Relaxed structures: F-43m ZnS(110) on Pnnm OsAs2(010)

4 cells of ZnS(110) on 5 of OsAs2(010), with [001] along [100]; the film is strained by +0.8% and −0.4% in the plane and −0.2% along its normal. The learned potential PET-MAD placed the film on the substrate, for up to three pairs of terminations. DFT then relaxed up to 6 Å on each side of the interface, with the rest of the substrate held and the rest of the film rigid, and the same atoms of each slab alone.

The interface (80 As, 40 Os, 40 S and 40 Zn atoms), relaxed in r2SCAN+rVV10:
200
Lattice="0 5.4111 0 -15.1369 0 0 0 0 56" pbc="T T F"
As -12.111 4.473 6.875
As -9.084 4.473 6.875
As -6.056 4.473 6.875
As -3.029 4.473 6.875
As -0.001 4.473 6.875
Os -13.627 2.79 7.891
Os -10.599 2.79 7.891
Os -7.572 2.79 7.891
Os -4.545 2.79 7.891
Os -1.517 2.79 7.891
As -15.135 0.958 8.575
As -12.108 0.958 8.575
As -9.08 0.958 8.575
As -6.053 0.958 8.575
As -3.026 0.958 8.575
As -13.621 3.623 10.064
As -10.594 3.623 10.064
As -7.566 3.623 10.064
As -4.539 3.623 10.064
As -1.511 3.623 10.064
Os -12.109 0.006 10.871
Os -9.081 0.006 10.871
Os -6.054 0.006 10.871
Os -3.027 0.006 10.871
Os 0.001 0.006 10.871
As -13.622 1.75 11.707
As -10.595 1.75 11.707
As -7.567 1.75 11.707
As -4.54 1.75 11.707
As -1.513 1.75 11.707
As -12.11 4.488 13.13
As -9.082 4.488 13.13
As -6.055 4.488 13.13
As -3.027 4.488 13.13
As 0 4.488 13.13
Os -13.623 2.706 13.959
Os -10.596 2.706 13.959
Os -7.569 2.706 13.959
Os -4.541 2.706 13.959
Os -1.514 2.706 13.959
As -12.11 0.923 14.788
As -9.082 0.923 14.788
As -6.055 0.923 14.788
As -3.027 0.923 14.788
As 0 0.923 14.788
As -13.623 3.629 16.228
As -10.596 3.629 16.228
As -7.569 3.629 16.228
As -4.541 3.629 16.228
As -1.514 3.629 16.228
Os -12.11 0 17.057
Os -9.082 0 17.057
Os -6.055 0 17.057
Os -3.027 0 17.057
Os 0 0 17.057
As -13.623 1.782 17.886
As -10.596 1.782 17.886
As -7.569 1.782 17.886
As -4.541 1.782 17.886
As -1.514 1.782 17.886
As -12.11 4.488 19.327
As -9.082 4.488 19.327
As -6.055 4.488 19.327
As -3.027 4.488 19.327
As 0 4.488 19.327
Os -13.623 2.706 20.155
Os -10.596 2.706 20.155
Os -7.569 2.706 20.155
Os -4.541 2.706 20.155
Os -1.514 2.706 20.155
As -12.11 0.923 20.984
As -9.082 0.923 20.984
As -6.055 0.923 20.984
As -3.027 0.923 20.984
As 0 0.923 20.984
As -13.623 3.629 22.425
As -10.596 3.629 22.425
As -7.569 3.629 22.425
As -4.541 3.629 22.425
As -1.514 3.629 22.425
Os -12.11 0 23.254
Os -9.082 0 23.254
Os -6.055 0 23.254
Os -3.027 0 23.254
Os 0 0 23.254
As -13.623 1.782 24.083
As -10.596 1.782 24.083
As -7.569 1.782 24.083
As -4.541 1.782 24.083
As -1.514 1.782 24.083
As -15.135 4.5 25.544
As -12.113 4.5 25.544
As -9.089 4.484 25.519
As -6.055 4.452 25.489
As -3.021 4.484 25.519
Os -7.582 2.699 26.323
Os -4.529 2.699 26.323
Os -13.624 2.725 26.373
Os -10.601 2.718 26.357
Os -1.51 2.718 26.358
As -6.055 0.907 27.104
As -12.111 0.935 27.23
As -9.095 0.919 27.184
As -3.015 0.92 27.185
As 0.001 0.935 27.23
As -7.553 3.62 28.568
As -4.558 3.622 28.568
As -10.554 3.666 28.627
As -1.557 3.667 28.628
As -13.624 3.679 28.653
Os -6.056 0.034 29.255
Os -8.978 0.059 29.399
Os -3.134 0.06 29.401
Os -12.055 0.077 29.486
Os -0.055 0.078 29.487
As -10.48 1.823 30.24
As -7.47 1.818 30.225
As -4.644 1.819 30.223
As -1.63 1.823 30.241
As -13.623 1.822 30.261
S -11.834 4.687 31.906
S -8.117 4.653 31.855
S -3.981 4.654 31.856
S -0.269 4.687 31.907
Zn -6.047 3.342 31.983
Zn -13.62 3.271 32.216
Zn -9.999 3.292 32.155
Zn -2.102 3.291 32.157
Zn -11.746 0.58 33.836
Zn -7.969 0.598 33.761
Zn -4.133 0.598 33.762
Zn -0.356 0.58 33.837
S -6.051 1.951 33.843
S -13.62 1.921 34.028
S -9.859 1.926 33.972
S -2.243 1.926 33.974
S -7.927 4.677 35.723
S -4.176 4.676 35.723
Zn -13.619 3.339 35.841
Zn -9.814 3.327 35.814
Zn -6.051 3.29 35.765
Zn -2.288 3.328 35.815
S -11.718 4.656 35.762
S -0.384 4.656 35.763
Zn -11.727 0.588 37.668
Zn -7.943 0.588 37.668
Zn -4.159 0.588 37.668
Zn -0.375 0.588 37.668
S -13.62 1.941 37.668
S -9.835 1.941 37.668
S -6.051 1.941 37.668
S -2.267 1.941 37.668
Zn -13.62 3.294 39.563
Zn -9.835 3.294 39.563
Zn -6.051 3.294 39.563
Zn -2.267 3.294 39.563
S -11.727 4.646 39.563
S -7.943 4.646 39.563
S -4.159 4.646 39.563
S -0.375 4.646 39.563
Zn -11.727 0.588 41.459
Zn -7.943 0.588 41.459
Zn -4.159 0.588 41.459
Zn -0.375 0.588 41.459
S -13.62 1.941 41.459
S -9.835 1.941 41.459
S -6.051 1.941 41.459
S -2.267 1.941 41.459
Zn -13.62 3.294 43.354
Zn -9.835 3.294 43.354
Zn -6.051 3.294 43.354
Zn -2.267 3.294 43.354
S -11.727 4.646 43.354
S -7.943 4.646 43.354
S -4.159 4.646 43.354
S -0.375 4.646 43.354
Zn -11.726 0.597 45.22
Zn -7.942 0.597 45.22
Zn -4.157 0.597 45.22
Zn -0.373 0.597 45.22
S -13.618 1.959 45.268
S -9.834 1.959 45.268
S -6.049 1.959 45.268
S -2.265 1.959 45.268
S -11.726 4.647 47.122
S -7.942 4.647 47.122
S -4.158 4.647 47.122
S -0.373 4.647 47.122
Zn -13.618 3.288 47.222
Zn -9.834 3.288 47.222
Zn -6.049 3.288 47.222
Zn -2.265 3.288 47.222
Zn -11.73 0.968 48.588
Zn -7.946 0.968 48.588
Zn -4.162 0.968 48.588
Zn -0.377 0.968 48.588
S -13.621 2.03 49.154
S -9.837 2.03 49.154
S -6.053 2.03 49.154
S -2.268 2.03 49.154

The strained slab of F-43m ZnS(110) alone (40 S and 40 Zn atoms), relaxed in r2SCAN+rVV10:
80
Lattice="0 5.4111 0 -15.1369 0 0 0 0 30.72" pbc="T T F"
S -11.73 4.698 6.715
S -7.947 4.697 6.717
S -4.163 4.697 6.716
S -0.378 4.699 6.716
Zn -13.624 3.639 7.281
Zn -9.839 3.638 7.281
Zn -6.056 3.636 7.282
Zn -2.271 3.639 7.282
Zn -11.728 0.547 8.648
Zn -7.944 0.546 8.649
Zn -4.159 0.546 8.649
Zn -0.375 0.547 8.648
S -13.62 1.906 8.75
S -9.836 1.905 8.751
S -6.052 1.904 8.751
S -2.268 1.905 8.751
S -11.729 4.63 10.605
S -7.945 4.628 10.606
S -4.16 4.628 10.606
S -0.375 4.63 10.605
Zn -13.621 3.268 10.651
Zn -9.837 3.268 10.651
Zn -6.052 3.267 10.651
Zn -2.267 3.268 10.652
Zn -11.729 0.549 12.518
Zn -7.945 0.549 12.518
Zn -4.161 0.549 12.518
Zn -0.376 0.549 12.518
S -13.621 1.901 12.518
S -9.837 1.901 12.518
S -6.053 1.901 12.518
S -2.268 1.901 12.518
Zn -13.621 3.254 14.414
Zn -9.837 3.254 14.414
Zn -6.053 3.254 14.414
Zn -2.268 3.254 14.414
S -11.729 4.607 14.414
S -7.945 4.607 14.414
S -4.161 4.607 14.414
S -0.376 4.607 14.414
Zn -11.729 0.549 16.309
Zn -7.945 0.549 16.309
Zn -4.161 0.549 16.309
Zn -0.376 0.549 16.309
S -13.621 1.901 16.309
S -9.837 1.901 16.309
S -6.053 1.901 16.309
S -2.268 1.901 16.309
Zn -13.621 3.254 18.204
Zn -9.837 3.254 18.204
Zn -6.053 3.254 18.204
Zn -2.268 3.254 18.204
S -11.729 4.607 18.204
S -7.945 4.607 18.204
S -4.161 4.607 18.204
S -0.376 4.607 18.204
Zn -11.728 0.557 20.07
Zn -7.943 0.557 20.07
Zn -4.159 0.557 20.07
Zn -0.375 0.557 20.07
S -13.619 1.92 20.118
S -9.835 1.92 20.118
S -6.051 1.92 20.118
S -2.267 1.92 20.118
S -11.728 4.607 21.972
S -7.944 4.607 21.972
S -4.159 4.607 21.972
S -0.375 4.607 21.972
Zn -13.619 3.249 22.073
Zn -9.835 3.249 22.073
Zn -6.051 3.249 22.073
Zn -2.267 3.249 22.073
Zn -11.732 0.929 23.438
Zn -7.948 0.929 23.438
Zn -4.163 0.929 23.438
Zn -0.379 0.929 23.438
S -13.623 1.99 24.005
S -9.839 1.99 24.005
S -6.054 1.99 24.005
S -2.27 1.99 24.005
